Relaxed structures: F-43m CdS(110) on Cc Cu2SiS3(010)

3 cells of CdS(110) on 2 of Cu2SiS3(010), with [1-1-2] along [101]; the film is strained by +2.4% and +0.2% in the plane and −1.4% along its normal. The learned potential PET-MAD placed the film on the substrate, for up to three pairs of terminations. DFT then relaxed up to 6 Å on each side of the interface, with the rest of the substrate held and the rest of the film rigid, and the same atoms of each slab alone.

The strained slab of F-43m CdS(110) alone (33 Cd and 33 S atoms), relaxed in r2SCAN+rVV10:
66
Lattice="4.2906 5.9656 0 -8.2422 5.9656 0 0 0 34.56" pbc="T T F"
S -0.576 3.896 6.955
S -7.501 5.884 6.954
S -1.894 7.872 6.954
Cd 1.155 2.26 7.586
Cd -5.77 4.248 7.586
Cd -0.161 6.237 7.586
Cd -1.934 3.415 9.01
Cd 3.674 5.404 9.01
Cd -3.25 7.392 9.01
S -3.963 4.941 9.163
S 1.644 6.93 9.164
S -5.28 8.918 9.163
S -0.514 3.939 11.123
S -7.439 5.928 11.123
S -1.831 7.916 11.123
Cd 1.522 2.41 11.209
Cd -5.403 4.398 11.208
Cd 0.205 6.386 11.209
Cd -1.9 3.424 13.192
S -3.94 4.948 13.192
Cd 3.708 5.413 13.192
S 1.668 6.937 13.192
Cd -3.217 7.401 13.192
S -5.257 8.925 13.192
Cd 1.563 2.43 15.236
S -0.478 3.954 15.235
Cd -5.362 4.418 15.236
S -7.403 5.942 15.235
Cd 0.245 6.407 15.236
S -1.795 7.931 15.235
Cd -1.9 3.424 17.28
S -3.94 4.948 17.279
Cd 3.708 5.413 17.28
S 1.668 6.937 17.279
Cd -3.217 7.401 17.28
S -5.257 8.925 17.279
Cd 1.563 2.43 19.323
S -0.478 3.954 19.323
Cd -5.362 4.418 19.323
S -7.403 5.942 19.323
Cd 0.245 6.407 19.323
S -1.795 7.931 19.323
Cd -1.9 3.424 21.367
S -3.94 4.948 21.367
Cd 3.708 5.413 21.367
S 1.668 6.937 21.367
Cd -3.217 7.401 21.367
S -5.257 8.925 21.367
Cd 1.525 2.405 23.351
S -0.514 3.933 23.439
Cd -5.4 4.394 23.351
S -7.439 5.921 23.439
Cd 0.208 6.382 23.351
S -1.831 7.91 23.439
S -3.963 4.928 25.4
S 1.644 6.916 25.4
S -5.281 8.905 25.4
Cd -1.934 3.401 25.551
Cd 3.674 5.389 25.551
Cd -3.251 7.378 25.551
Cd 1.15 2.25 26.973
Cd -5.775 4.238 26.973
Cd -0.167 6.227 26.973
S -0.586 3.886 27.606
S -7.511 5.874 27.606
S -1.903 7.863 27.606
